Relaxed structures: P4/nmm ZrS(001) on C2/c Y2MoO6(100)

9 cells of ZrS(001) on 2 of Y2MoO6(100), with [010] along [001]; the film is strained by +1.9% and −1.0% in the plane and −0.5% along its normal. The learned potential PET-MAD placed the film on the substrate, for up to three pairs of terminations. DFT then relaxed up to 6 Å on each side of the interface, with the rest of the substrate held and the rest of the film rigid, and the same atoms of each slab alone.

The interface (24 Mo, 144 O, 54 S, 48 Y and 54 Zr atoms), relaxed in r2SCAN+rVV10:
324
Lattice="10.6698 0 0 0 10.9804 0 0 0 53.76" pbc="T T F"
O 3.603 5.005 7.333
O 8.938 5.005 7.333
O 0.936 5.978 7.335
O 6.271 5.978 7.335
O 0.017 2.882 7.431
O 5.352 2.882 7.431
O 2.686 8.1 7.432
O 8.021 8.1 7.432
Mo 4.388 4.005 8.446
Mo 9.723 4.005 8.446
Mo 1.724 6.979 8.446
Mo 7.059 6.979 8.446
Y 1.41 1.5 8.623
Y 6.745 1.5 8.623
Y 4.078 9.481 8.623
Y 9.413 9.481 8.623
O 3.019 3.053 9.241
O 8.354 3.053 9.241
O 0.352 7.928 9.241
O 5.687 7.928 9.241
O 0.258 10.813 9.444
O 5.593 10.813 9.444
O 2.925 0.168 9.45
O 8.26 0.168 9.45
O 5.158 5.09 9.712
O 10.492 5.09 9.712
O 2.49 5.893 9.714
O 7.825 5.893 9.714
O 0.397 2.539 10.07
O 5.732 2.539 10.07
O 3.063 8.442 10.069
O 8.398 8.442 10.069
Y 4.227 1.208 11.022
Y 9.562 1.208 11.022
Y 1.598 4.097 10.979
Y 6.933 4.097 10.979
Y 4.266 6.885 10.977
Y 9.601 6.885 10.977
Y 1.561 9.774 11.019
Y 6.896 9.774 11.019
O 2.837 2.594 12.123
O 8.172 2.594 12.123
O 0.168 8.388 12.123
O 5.503 8.388 12.123
O 3.375 5.149 12.249
O 8.71 5.149 12.249
O 0.707 5.832 12.249
O 6.042 5.832 12.249
O 0.273 0.193 12.403
O 5.608 0.193 12.403
O 2.94 10.788 12.403
O 8.275 10.788 12.403
O 0.076 3.07 12.647
O 5.411 3.07 12.647
O 2.744 7.911 12.647
O 8.079 7.911 12.647
Mo 4.012 3.936 13.4
Mo 9.347 3.936 13.4
Mo 1.344 7.044 13.4
Mo 6.679 7.044 13.4
Y 1.73 1.275 13.624
Y 7.064 1.275 13.624
Y 4.397 9.706 13.624
Y 9.732 9.706 13.624
O 2.785 3.242 14.561
O 8.119 3.242 14.561
O 0.117 7.738 14.561
O 5.452 7.738 14.561
O 4.827 4.932 14.659
O 10.162 4.932 14.659
O 2.159 6.049 14.659
O 7.494 6.049 14.659
O 3.52 0.559 15.108
O 8.855 0.559 15.108
O 0.852 10.422 15.108
O 6.187 10.422 15.108
O 0.227 2.248 15.207
O 5.562 2.248 15.207
O 2.895 8.732 15.207
O 8.23 8.732 15.207
Y 1.282 4.216 16.143
Y 6.617 4.216 16.143
Y 3.95 6.765 16.143
Y 9.284 6.765 16.143
Mo 4.335 1.554 16.367
Mo 9.67 1.554 16.367
Mo 1.667 9.427 16.367
Mo 7.002 9.427 16.367
O 2.936 2.421 17.12
O 8.27 2.421 17.12
O 0.268 8.56 17.12
O 5.603 8.56 17.12
O 2.734 5.289 17.336
O 8.069 5.289 17.336
O 0.066 5.691 17.336
O 5.401 5.691 17.336
O 4.976 0.342 17.518
O 10.311 0.342 17.518
O 2.309 10.639 17.518
O 7.644 10.639 17.518
O 0.18 2.897 17.626
O 5.515 2.897 17.626
O 2.848 8.083 17.626
O 8.182 8.083 17.626
Y 1.448 1.484 18.756
Y 6.783 1.484 18.756
Y 4.116 4.308 18.756
Y 9.451 4.308 18.756
Y 1.448 6.672 18.756
Y 6.783 6.672 18.756
Y 4.116 9.496 18.756
Y 9.451 9.496 18.756
O 2.717 2.897 19.886
O 8.052 2.897 19.886
O 0.049 8.083 19.886
O 5.384 8.083 19.886
O 3.255 0.342 19.993
O 8.59 0.342 19.993
O 0.588 10.639 19.993
O 5.923 10.639 19.993
O 0.163 5.289 20.175
O 5.498 5.289 20.175
O 2.831 5.691 20.175
O 8.166 5.691 20.175
O 5.296 2.421 20.391
O 10.631 2.421 20.391
O 2.629 8.56 20.391
O 7.964 8.56 20.391
Mo 3.897 1.554 21.144
Mo 9.232 1.554 21.144
Mo 1.23 9.427 21.144
Mo 6.564 9.427 21.144
Y 1.615 4.216 21.368
Y 6.95 4.216 21.368
Y 4.282 6.765 21.368
Y 9.617 6.765 21.368
O 2.67 2.248 22.305
O 8.005 2.248 22.305
O 0.002 8.732 22.305
O 5.337 8.732 22.305
O 4.712 0.559 22.403
O 10.047 0.559 22.403
O 2.045 10.422 22.403
O 7.38 10.422 22.403
O 3.405 4.932 22.852
O 8.74 4.932 22.852
O 0.738 6.049 22.852
O 6.072 6.049 22.852
O 0.113 3.242 22.95
O 5.447 3.242 22.95
O 2.78 7.738 22.95
O 8.115 7.738 22.95
Y 1.167 1.275 23.887
Y 6.502 1.275 23.887
Y 3.835 9.706 23.887
Y 9.17 9.706 23.887
Mo 4.22 3.936 24.111
Mo 9.555 3.936 24.111
Mo 1.553 7.044 24.111
Mo 6.888 7.044 24.111
O 2.853 3.046 24.915
O 8.189 3.041 24.899
O 0.184 7.927 24.925
O 5.51 7.919 24.887
O 2.593 0.174 25.081
O 7.946 0.186 25.098
O 5.276 10.789 25.094
O 10.604 10.79 25.1
O 4.917 5.137 25.266
O 10.243 5.139 25.256
O 2.244 5.833 25.259
O 7.589 5.844 25.256
O 5.447 2.577 25.419
O 2.767 8.399 25.438
O 8.107 8.4 25.429
O 0.118 2.577 25.455
Y 3.986 1.207 26.392
Y 9.346 1.18 26.431
Y 1.304 9.757 26.41
Y 1.353 4.114 26.538
Y 6.708 4.122 26.462
Y 4.002 6.865 26.501
Y 9.311 6.861 26.536
Y 6.679 9.778 26.456
O 7.976 2.57 27.605
O 5.24 8.437 27.558
O 2.685 2.617 27.666
O 8.512 4.991 27.66
O 0.477 5.972 27.683
O 5.791 5.96 27.738
O 10.591 8.376 27.685
O 3.142 5.036 27.757
O 5.281 0.189 27.945
O 2.621 10.803 27.89
O 0.009 0.215 28.005
O 7.982 10.84 27.985
O 5.512 3.221 28.233
O 2.719 7.769 28.345
O 7.898 8.021 28.314
O 0.087 3.124 28.394
Mo 9.094 3.675 28.84
Mo 3.947 3.838 28.899
Mo 1.1 7.196 28.909
Mo 6.351 7.233 28.917
Y 4.09 9.637 28.919
Y 1.597 1.346 28.996
Y 6.747 1.363 28.974
Y 9.5 9.693 29.021
O 3.63 2.344 30.008
O 8.421 2.373 30.1
O 7.083 6.15 30.123
O 5.371 8.262 30.129
O 0.653 8.648 30.075
O 9.176 4.85 30.169
O 4.32 4.985 30.207
O 1.175 6.052 30.253
S 6.285 0.017 31.608
S 2.708 10.86 31.555
S 9.783 10.928 31.688
S 6.233 3.536 31.804
Zr 8.017 5.37 31.839
S 2.864 7.332 32.036
S 9.644 7.356 32.033
S 2.454 3.655 32.135
Zr 4.335 1.89 32.2
Zr 8.113 1.908 32.321
S 9.981 3.652 32.333
Zr 0.91 9.033 32.274
Zr 4.452 5.295 32.358
Zr 0.912 5.734 32.428
Zr 4.644 9.065 32.423
S 6.316 7.175 32.464
Zr 0.916 1.62 32.592
Zr 7.988 9.186 32.61
Zr 2.734 10.938 34.306
Zr 6.268 3.566 34.397
Zr 6.26 10.921 34.411
Zr 9.813 10.97 34.465
Zr 2.752 7.294 34.605
Zr 9.799 7.306 34.603
Zr 2.627 3.639 34.671
Zr 9.961 3.557 34.797
S 8.02 5.432 34.842
Zr 6.214 7.497 34.868
S 4.485 1.786 34.962
S 8.026 1.784 35.049
S 4.533 5.423 35.065
S 0.933 5.535 35.119
S 0.951 9.148 35.054
S 4.414 9.231 35.1
S 1.004 1.686 35.166
S 8.095 9.202 35.178
S 2.716 3.617 37.413
S 6.272 3.617 37.413
S 9.829 3.617 37.413
S 2.716 7.277 37.413
S 6.272 7.277 37.413
S 9.829 7.277 37.413
S 2.716 10.937 37.413
S 6.272 10.937 37.413
S 9.829 10.937 37.413
Zr 0.938 1.787 38.014
Zr 4.494 1.787 38.014
Zr 8.051 1.787 38.014
Zr 0.938 5.447 38.014
Zr 4.494 5.447 38.014
Zr 8.051 5.447 38.014
Zr 0.938 9.108 38.014
Zr 4.494 9.108 38.014
Zr 8.051 9.108 38.014
Zr 2.716 3.618 40.094
Zr 6.273 3.618 40.094
Zr 9.829 3.618 40.094
Zr 2.716 7.278 40.094
Zr 6.273 7.278 40.094
Zr 9.829 7.278 40.094
Zr 2.716 10.938 40.094
Zr 6.273 10.938 40.094
Zr 9.829 10.938 40.094
S 0.938 1.787 40.695
S 4.494 1.787 40.695
S 8.051 1.787 40.695
S 0.938 5.447 40.695
S 4.494 5.447 40.695
S 8.051 5.447 40.695
S 0.938 9.107 40.695
S 4.494 9.107 40.695
S 8.051 9.107 40.695
S 2.717 3.603 43.005
S 6.273 3.603 43.005
S 9.83 3.603 43.005
S 2.717 7.264 43.005
S 6.273 7.264 43.005
S 9.83 7.264 43.005
S 2.717 10.924 43.005
S 6.273 10.924 43.005
S 9.83 10.924 43.005
Zr 0.938 1.772 43.696
Zr 4.494 1.772 43.696
Zr 8.051 1.772 43.696
Zr 0.938 5.433 43.696
Zr 4.494 5.433 43.696
Zr 8.051 5.433 43.696
Zr 0.938 9.093 43.696
Zr 4.494 9.093 43.696
Zr 8.051 9.093 43.696
Zr 2.712 3.602 45.647
Zr 6.269 3.602 45.647
Zr 9.825 3.602 45.647
Zr 2.712 7.262 45.647
Zr 6.269 7.262 45.647
Zr 9.825 7.262 45.647
Zr 2.712 10.922 45.647
Zr 6.269 10.922 45.647
Zr 9.825 10.922 45.647
S 0.934 1.773 46.359
S 4.49 1.773 46.359
S 8.047 1.773 46.359
S 0.934 5.433 46.359
S 4.49 5.433 46.359
S 8.047 5.433 46.359
S 0.934 9.093 46.359
S 4.49 9.093 46.359
S 8.047 9.093 46.359

The strained slab of P4/nmm ZrS(001) alone (54 S and 54 Zr atoms), relaxed in r2SCAN+rVV10:
108
Lattice="10.6698 0 0 0 10.9804 0 0 0 28" pbc="T T F"
S 2.707 3.627 6.89
S 6.263 3.627 6.89
S 9.82 3.627 6.89
S 2.707 7.287 6.89
S 6.263 7.287 6.89
S 9.82 7.287 6.89
S 2.707 10.948 6.89
S 6.263 10.948 6.89
S 9.82 10.948 6.89
Zr 0.928 1.798 7.533
Zr 4.485 1.798 7.533
Zr 8.041 1.798 7.533
Zr 0.928 5.458 7.533
Zr 4.485 5.458 7.533
Zr 8.041 5.458 7.533
Zr 0.928 9.118 7.533
Zr 4.485 9.118 7.533
Zr 8.041 9.118 7.533
Zr 2.707 3.626 9.585
Zr 6.264 3.626 9.585
Zr 9.82 3.626 9.585
Zr 2.707 7.286 9.585
Zr 6.264 7.286 9.585
Zr 9.82 7.286 9.585
Zr 2.707 10.947 9.585
Zr 6.264 10.947 9.585
Zr 9.82 10.947 9.585
S 0.929 1.796 10.087
S 4.485 1.796 10.087
S 8.042 1.796 10.087
S 0.929 5.456 10.087
S 4.485 5.456 10.087
S 8.042 5.456 10.087
S 0.929 9.116 10.087
S 4.485 9.116 10.087
S 8.042 9.116 10.087
S 2.707 3.628 12.361
S 6.263 3.628 12.361
S 9.82 3.628 12.361
S 2.707 7.288 12.361
S 6.263 7.288 12.361
S 9.82 7.288 12.361
S 2.707 10.948 12.361
S 6.263 10.948 12.361
S 9.82 10.948 12.361
Zr 0.929 1.798 12.963
Zr 4.485 1.798 12.963
Zr 8.042 1.798 12.963
Zr 0.929 5.458 12.963
Zr 4.485 5.458 12.963
Zr 8.042 5.458 12.963
Zr 0.929 9.118 12.963
Zr 4.485 9.118 12.963
Zr 8.042 9.118 12.963
Zr 2.707 3.628 15.043
Zr 6.264 3.628 15.043
Zr 9.82 3.628 15.043
Zr 2.707 7.288 15.043
Zr 6.264 7.288 15.043
Zr 9.82 7.288 15.043
Zr 2.707 10.949 15.043
Zr 6.264 10.949 15.043
Zr 9.82 10.949 15.043
S 0.929 1.798 15.644
S 4.485 1.798 15.644
S 8.042 1.798 15.644
S 0.929 5.458 15.644
S 4.485 5.458 15.644
S 8.042 5.458 15.644
S 0.929 9.118 15.644
S 4.485 9.118 15.644
S 8.042 9.118 15.644
S 2.708 3.614 17.954
S 6.264 3.614 17.954
S 9.821 3.614 17.954
S 2.708 7.274 17.954
S 6.264 7.274 17.954
S 9.821 7.274 17.954
S 2.708 10.934 17.954
S 6.264 10.934 17.954
S 9.821 10.934 17.954
Zr 0.929 1.783 18.645
Zr 4.485 1.783 18.645
Zr 8.042 1.783 18.645
Zr 0.929 5.443 18.645
Zr 4.485 5.443 18.645
Zr 8.042 5.443 18.645
Zr 0.929 9.103 18.645
Zr 4.485 9.103 18.645
Zr 8.042 9.103 18.645
Zr 2.703 3.613 20.595
Zr 6.26 3.613 20.595
Zr 9.816 3.613 20.595
Zr 2.703 7.273 20.595
Zr 6.26 7.273 20.595
Zr 9.816 7.273 20.595
Zr 2.703 10.933 20.595
Zr 6.26 10.933 20.595
Zr 9.816 10.933 20.595
S 0.925 1.783 21.308
S 4.481 1.783 21.308
S 8.038 1.783 21.308
S 0.925 5.443 21.308
S 4.481 5.443 21.308
S 8.038 5.443 21.308
S 0.925 9.104 21.308
S 4.481 9.104 21.308
S 8.038 9.104 21.308
